Relaxed surfaces of Sc4Ru7As6 (Im-3m)

Miller indices refer to the conventional cell with roughly a = 8.2 Å. A slab's termination, or an adsorbate's site, needn't be the most stable one. Unless it was free, the lattice is the bulk crystal's, which may come from another functional.

A (100) slab (12 As, 14 Ru and 8 Sc atoms), relaxed in RPBE with the first 23 atoms held:
34
Lattice="8.1952 0 0 0 8.1952 0 0 0 22.5866" pbc="T T F"
Ru 4.098 0 6.265
Ru 0 4.098 6.265
Sc 2.062 2.062 6.408
Sc 6.134 2.062 6.408
As 4.098 4.098 6.384
Sc 2.062 6.134 6.408
Sc 6.134 6.134 6.408
Ru 4.098 2.094 8.22
Ru 2.094 4.098 8.22
Ru 6.101 4.098 8.22
Ru 4.098 6.101 8.22
Ru 0 0 8.315
As 2.544 0 8.258
As 5.651 0 8.258
As 0 2.544 8.258
As 0 5.651 8.258
As 4.098 4.098 9.789
Ru 4.098 0 10.298
Sc 2.049 2.049 10.298
Sc 6.146 2.049 10.298
Ru 0 4.098 10.298
Sc 2.049 6.146 10.298
Sc 6.146 6.146 10.298
As 0 0 10.86
Ru 4.098 4.098 12.107
Ru 2.094 0 12.297
Ru 6.101 0 12.297
As 4.098 1.546 12.346
Ru 0 2.094 12.297
As 1.546 4.098 12.346
As 6.649 4.098 12.346
Ru 0 6.101 12.297
As 4.098 6.649 12.346
As 0 0 13.698

A (100) slab with O added as an adsorbate (12 As, 1 O, 14 Ru and 8 Sc atoms), relaxed in RPBE with the first 18 atoms held:
35
Lattice="8.1952 0 0 0 8.1952 0 0 0 22.5866" pbc="T T F"
As 0 0 6.409
As 4.098 1.543 7.741
As 1.543 4.098 7.741
As 6.652 4.098 7.741
As 4.098 6.652 7.741
Ru 2.088 0 7.807
Ru 6.107 0 7.807
Ru 0 2.088 7.807
Ru 0 6.107 7.807
Ru 4.098 4.098 7.979
As 0 0 9.28
Ru 4.098 0 9.789
Sc 2.049 2.049 9.789
Sc 6.146 2.049 9.789
Ru 0 4.098 9.789
Sc 2.049 6.146 9.789
Sc 6.146 6.146 9.789
As 4.098 4.098 10.298
As 2.565 0.001 11.715
Ru 0.023 0.001 11.794
As 5.677 0.001 11.829
As 0.03 2.549 11.816
As 0.03 5.648 11.823
Ru 4.073 2.099 11.909
Ru 2.08 4.099 11.909
Ru 6.104 4.099 11.881
Ru 4.074 6.096 11.91
Sc 6.162 2.069 13.641
Sc 6.151 6.13 13.642
As 3.956 4.095 13.687
Ru 4.113 0 13.774
Sc 1.871 1.685 13.823
Ru 0.027 4.088 13.815
Sc 1.885 6.506 13.823
O 2.285 8.194 14.864

A (100) slab with O added as an adsorbate (12 As, 1 O, 14 Ru and 8 Sc atoms), relaxed in RPBE with the first 18 atoms held:
35
Lattice="8.1952 0 0 0 8.1952 0 0 0 22.5866" pbc="T T F"
As 0 0 6.409
As 4.098 1.543 7.741
As 1.543 4.098 7.741
As 6.652 4.098 7.741
As 4.098 6.652 7.741
Ru 2.088 0 7.807
Ru 6.107 0 7.807
Ru 0 2.088 7.807
Ru 0 6.107 7.807
Ru 4.098 4.098 7.979
As 0 0 9.28
Ru 4.098 0 9.789
Sc 2.049 2.049 9.789
Sc 6.146 2.049 9.789
Ru 0 4.098 9.789
Sc 2.049 6.146 9.789
Sc 6.146 6.146 9.789
As 4.098 4.098 10.298
Ru 0 0.032 11.768
Ru 4.098 2.024 11.837
As 0 2.587 11.772
Ru 4.098 6.097 11.849
As 2.529 8.162 11.849
As 5.666 8.162 11.849
Ru 2.086 4.104 11.853
Ru 6.109 4.104 11.853
As 0 5.676 11.952
Sc 1.922 2.062 13.634
Sc 6.273 2.062 13.634
As 4.098 3.839 13.567
Ru 4.098 8.153 13.781
Ru 0 4.024 13.861
Sc 2.46 5.974 14.05
Sc 5.735 5.974 14.05
O 4.098 6.586 15.116
